Relaxed surfaces of Ba3O4 (P4/nmm)

Miller indices refer to the conventional cell with roughly a = 3.9 Å, c = 18.3 Å. A slab's termination, or an adsorbate's site, needn't be the most stable one. Unless it was free, the lattice is the bulk crystal's, which may come from another functional.

A (001) slab (24 Ba and 32 O atoms), relaxed in r2SCAN:
56
Lattice="7.7332 0 0 0 7.7332 0 0 0 32.1521" pbc="T T F"
O 0.969 0.982 7.934
O 4.832 0.967 7.929
O 0.955 4.835 7.927
O 4.816 4.837 7.935
Ba 2.89 2.902 8.781
Ba 6.756 2.905 8.773
Ba 2.888 6.773 8.79
Ba 6.755 6.767 8.817
O 0.959 0.978 9.414
O 4.816 0.974 9.408
O 0.959 4.827 9.406
O 4.83 4.837 9.414
O 2.899 2.903 11.843
O 6.765 6.77 11.805
Ba 0.961 0.973 11.932
Ba 4.828 0.973 11.923
O 6.749 2.907 11.868
Ba 0.964 4.831 11.923
Ba 4.827 4.835 11.93
O 2.888 6.776 11.852
O 0.954 0.973 14.721
O 4.831 0.961 14.711
Ba 2.896 2.902 14.678
Ba 6.758 2.904 14.686
O 0.961 4.835 14.694
O 4.823 4.842 14.723
Ba 2.891 6.769 14.684
Ba 6.76 6.769 14.674
O 2.898 2.891 17.437
O 6.763 6.762 17.437
Ba 0.957 0.971 17.491
Ba 4.826 0.97 17.481
O 6.753 2.897 17.467
Ba 0.961 4.836 17.478
Ba 4.824 4.839 17.492
O 2.893 6.769 17.464
Ba 2.889 2.906 20.234
Ba 6.759 2.907 20.242
Ba 2.889 6.77 20.241
Ba 6.764 6.765 20.232
O 0.958 0.97 20.337
O 4.836 0.961 20.332
O 0.969 4.828 20.273
O 4.823 4.837 20.343
O 6.767 6.759 22.748
O 2.882 2.906 22.75
O 6.764 2.908 22.758
O 2.892 6.769 22.757
Ba 0.962 0.971 23.364
Ba 4.83 0.968 23.359
Ba 0.962 4.833 23.415
Ba 4.828 4.839 23.361
O 2.899 2.896 24.23
O 6.766 2.909 24.236
O 2.879 6.762 24.237
O 6.753 6.765 24.228

A (001) slab with H2O added as an adsorbate (24 Ba, 2 H and 33 O atoms), relaxed in r2SCAN with the first 20 atoms held:
59
Lattice="7.7332 0 0 0 7.7332 0 0 0 32.1521" pbc="T T F"
O 4.825 0.972 6.61
O 0.96 4.834 6.609
O 0.961 0.97 6.656
O 4.822 4.834 6.657
Ba 6.759 2.903 7.322
Ba 2.892 6.769 7.334
Ba 2.892 2.902 7.609
Ba 6.759 6.769 7.615
O 0.957 0.972 8.138
O 4.826 0.971 8.09
O 0.96 4.834 8.089
O 4.826 4.833 8.138
O 2.894 2.902 10.416
O 6.76 6.769 10.402
Ba 4.827 0.971 10.617
Ba 0.96 4.835 10.617
Ba 0.959 0.97 10.689
Ba 4.827 4.837 10.689
O 6.759 2.904 10.78
O 2.894 6.772 10.77
O 0.962 4.833 13.342
O 4.831 0.967 13.364
Ba 2.895 2.899 13.394
Ba 6.757 6.771 13.397
O 0.956 0.97 13.528
Ba 6.759 2.902 13.457
O 4.826 4.835 13.533
Ba 2.892 6.77 13.46
O 2.901 2.894 16.118
O 6.757 6.769 16.119
Ba 4.831 0.97 16.209
Ba 0.956 4.83 16.179
Ba 0.956 0.97 16.261
O 6.751 2.895 16.323
Ba 4.828 4.832 16.259
O 2.897 6.773 16.298
O 0.965 4.825 18.804
O 4.834 0.959 18.922
Ba 2.89 2.898 18.952
Ba 2.876 6.754 19.025
Ba 6.762 6.766 18.962
Ba 6.78 2.916 19.073
O 0.95 0.966 19.249
O 4.827 4.824 19.272
O 2.876 2.898 21.486
O 6.777 6.738 21.504
O 2.868 6.732 21.554
O 6.795 2.927 21.666
Ba 4.819 4.817 22.018
Ba 0.947 0.965 22.053
Ba 4.781 0.917 22.241
Ba 1.032 4.887 22.42
O 2.881 2.857 22.965
O 6.723 6.705 22.983
O 2.922 6.774 23.033
O 6.61 2.638 23.109
H 7.222 3.572 24.358
O 0.054 4.159 24.926
H 7.187 4.714 25.43

A (001) slab with H2O added as an adsorbate (24 Ba, 2 H and 33 O atoms), relaxed in r2SCAN with the first 20 atoms held:
59
Lattice="7.7332 0 0 0 7.7332 0 0 0 32.1521" pbc="T T F"
O 4.825 0.972 6.61
O 0.96 4.834 6.609
O 0.961 0.97 6.656
O 4.822 4.834 6.657
Ba 6.759 2.903 7.322
Ba 2.892 6.769 7.334
Ba 2.892 2.902 7.609
Ba 6.759 6.769 7.615
O 0.957 0.972 8.138
O 4.826 0.971 8.09
O 0.96 4.834 8.089
O 4.826 4.833 8.138
O 2.894 2.902 10.416
O 6.76 6.769 10.402
Ba 4.827 0.971 10.617
Ba 0.96 4.835 10.617
Ba 0.959 0.97 10.689
Ba 4.827 4.837 10.689
O 6.759 2.904 10.78
O 2.894 6.772 10.77
O 0.949 4.845 13.305
O 4.824 0.976 13.376
Ba 2.903 2.895 13.388
Ba 6.752 6.777 13.396
O 0.952 0.979 13.533
Ba 6.757 2.903 13.454
O 4.825 4.84 13.537
Ba 2.894 6.772 13.463
O 2.908 2.889 16.097
Ba 0.959 4.819 16.122
O 6.738 6.792 16.111
Ba 4.831 0.976 16.238
Ba 0.956 0.978 16.267
Ba 4.827 4.831 16.27
O 2.895 6.796 16.32
O 6.727 2.9 16.366
O 0.907 4.873 18.639
Ba 6.775 6.765 18.935
Ba 2.91 2.881 18.987
Ba 2.807 6.703 19.039
O 4.869 0.93 19.06
Ba 6.837 2.983 19.126
O 0.94 1.008 19.255
O 4.805 4.857 19.279
O 2.231 3.549 21.45
O 6.847 6.705 21.55
O 2.764 6.785 21.586
O 3.251 2.546 21.695
O 6.685 2.986 21.796
Ba 4.92 0.804 21.947
Ba 4.658 4.833 21.929
Ba 1.027 1.074 21.986
Ba 0.817 5.121 22.818
O 6.743 6.962 23.011
O 2.89 6.842 23.059
O 6.151 2.957 23.182
H 7.265 2.813 23.895
O 0.568 2.787 24.294
H 0.533 2.449 25.19

A (001) slab (24 Ba and 32 O atoms), relaxed in r2SCAN with the first 20 atoms held:
56
Lattice="7.7332 0 0 0 7.7332 0 0 0 32.1521" pbc="T T F"
O 4.825 0.972 6.61
O 0.96 4.834 6.609
O 0.961 0.97 6.656
O 4.822 4.834 6.657
Ba 6.759 2.903 7.322
Ba 2.892 6.769 7.334
Ba 2.892 2.902 7.609
Ba 6.759 6.769 7.615
O 0.957 0.972 8.138
O 4.826 0.971 8.09
O 0.96 4.834 8.089
O 4.826 4.833 8.138
O 2.894 2.902 10.416
O 6.76 6.769 10.402
Ba 4.827 0.971 10.617
Ba 0.96 4.835 10.617
Ba 0.959 0.97 10.689
Ba 4.827 4.837 10.689
O 6.759 2.904 10.78
O 2.894 6.772 10.77
O 4.828 0.966 13.363
Ba 2.893 2.902 13.396
O 0.962 4.835 13.363
Ba 6.76 6.77 13.399
O 0.959 0.969 13.523
Ba 6.76 2.903 13.456
O 4.826 4.837 13.524
Ba 2.892 6.77 13.454
O 2.895 2.903 16.127
O 6.762 6.768 16.125
Ba 4.827 0.97 16.196
Ba 0.961 4.836 16.198
Ba 0.96 0.97 16.257
O 6.758 2.904 16.292
Ba 4.826 4.837 16.255
O 2.891 6.769 16.292
O 4.829 0.966 18.879
O 0.962 4.833 18.887
Ba 2.895 2.902 18.964
Ba 6.76 2.904 19.034
Ba 2.893 6.77 19.034
Ba 6.758 6.771 18.964
O 0.96 0.968 19.24
O 4.826 4.835 19.245
O 2.896 2.897 21.508
O 6.759 6.768 21.508
O 6.762 2.9 21.558
O 2.895 6.768 21.558
Ba 0.961 0.968 22.039
Ba 4.827 4.835 22.037
Ba 4.828 0.967 22.319
Ba 0.962 4.834 22.307
O 2.893 2.899 22.99
O 6.761 2.897 23.038
O 2.896 6.766 23.038
O 6.763 6.765 22.989
